Relaxed structures: P63/mmc BaAgP(10-10) on F-43m InP(110)

3 cells of BaAgP(10-10) on 5 of InP(110), with [1-21-3] along [1-11]; the film is strained by +4.1% and −1.3% in the plane and −0.6% along its normal. The learned potential PET-MAD placed the film on the substrate, for up to three pairs of terminations. DFT then relaxed up to 6 Å on each side of the interface, with the rest of the substrate held and the rest of the film rigid, and the same atoms of each slab alone.

The strained slab of P63/mmc BaAgP(10-10) alone (36 Ag, 36 Ba and 36 P atoms), relaxed in r2SCAN+rVV10:
108
Lattice="-8.3241 5.886 0 -4.162 -11.772 0 0 0 38.4" pbc="T T F"
Ag -10.897 -2.21 7.377
Ag -6.735 -0.248 7.377
Ag -2.573 1.714 7.377
P -4.653 -9.081 8.262
P -8.815 -1.233 8.262
P -4.653 0.729 8.262
Ba -7.756 -8.045 9.599
Ba -3.594 -6.083 9.599
Ba -9.886 -4.226 9.598
Ba -5.725 -2.264 9.599
Ba -1.562 -0.303 9.598
Ba -7.756 1.765 9.599
Ag -4.658 -9.078 10.819
P -6.737 -5.155 10.834
P -2.575 -3.193 10.834
Ag -8.82 -1.229 10.819
Ag -4.658 0.732 10.819
P -6.737 4.655 10.834
Ag -8.818 -6.135 12.146
Ag -4.656 -4.173 12.146
P -10.902 -2.209 12.092
P -6.739 -0.247 12.092
P -2.577 1.715 12.092
Ag -8.818 3.675 12.146
Ba -5.699 -7.115 13.413
Ba -11.94 -5.153 13.413
Ba -7.778 -3.191 13.413
Ba -3.616 -1.229 13.413
Ba -9.861 0.733 13.413
Ba -5.699 2.695 13.413
P -8.819 -6.134 14.707
P -4.657 -4.172 14.707
Ag -10.902 -2.21 14.698
Ag -6.74 -0.248 14.698
Ag -2.578 1.714 14.698
P -8.819 3.676 14.707
P -4.658 -9.078 15.977
Ag -6.738 -5.153 15.987
Ag -2.576 -3.191 15.987
P -8.82 -1.23 15.977
P -4.658 0.732 15.977
Ag -6.738 4.657 15.987
Ba -7.78 -8.096 17.271
Ba -3.618 -6.134 17.271
Ba -9.859 -4.172 17.271
Ba -5.697 -2.21 17.271
Ba -1.535 -0.248 17.271
Ba -7.78 1.714 17.271
Ag -4.659 -9.077 18.556
P -6.738 -5.153 18.565
P -2.576 -3.191 18.565
Ag -8.821 -1.229 18.556
Ag -4.659 0.733 18.556
P -6.738 4.657 18.565
Ag -8.819 -6.134 19.845
Ag -4.657 -4.172 19.845
P -10.901 -2.211 19.835
P -6.739 -0.249 19.835
P -2.577 1.713 19.835
Ag -8.819 3.676 19.845
Ba -5.699 -7.115 21.129
Ba -11.94 -5.153 21.129
Ba -7.778 -3.191 21.129
Ba -3.616 -1.229 21.129
Ba -9.861 0.733 21.129
Ba -5.699 2.695 21.129
P -8.819 -6.134 22.423
P -4.657 -4.172 22.423
Ag -10.902 -2.21 22.414
Ag -6.74 -0.248 22.414
Ag -2.578 1.714 22.414
P -8.819 3.676 22.423
P -4.658 -9.078 23.693
Ag -6.738 -5.153 23.703
Ag -2.576 -3.191 23.703
P -8.82 -1.23 23.693
P -4.658 0.732 23.693
Ag -6.738 4.657 23.703
Ba -7.78 -8.096 24.987
Ba -3.618 -6.134 24.987
Ba -9.859 -4.172 24.987
Ba -5.697 -2.21 24.987
Ba -1.535 -0.248 24.987
Ba -7.78 1.714 24.987
Ag -4.653 -9.078 26.253
P -6.742 -5.149 26.312
P -2.58 -3.187 26.312
Ag -8.815 -1.23 26.253
Ag -4.653 0.732 26.253
P -6.742 4.661 26.312
Ag -8.825 -6.135 27.575
Ag -4.663 -4.173 27.575
P -10.9 -2.209 27.582
P -6.738 -0.247 27.582
P -2.576 1.715 27.582
Ag -8.825 3.675 27.575
Ba -5.725 -7.156 28.8
Ba -11.917 -5.116 28.803
Ba -7.755 -3.154 28.803
Ba -3.593 -1.192 28.803
Ba -9.887 0.692 28.8
Ba -5.725 2.654 28.8
P -8.811 -6.142 30.144
P -4.649 -4.18 30.144
P -8.811 3.668 30.144
Ag -6.733 -5.156 31.059
Ag -2.571 -3.194 31.059
Ag -6.733 4.654 31.059
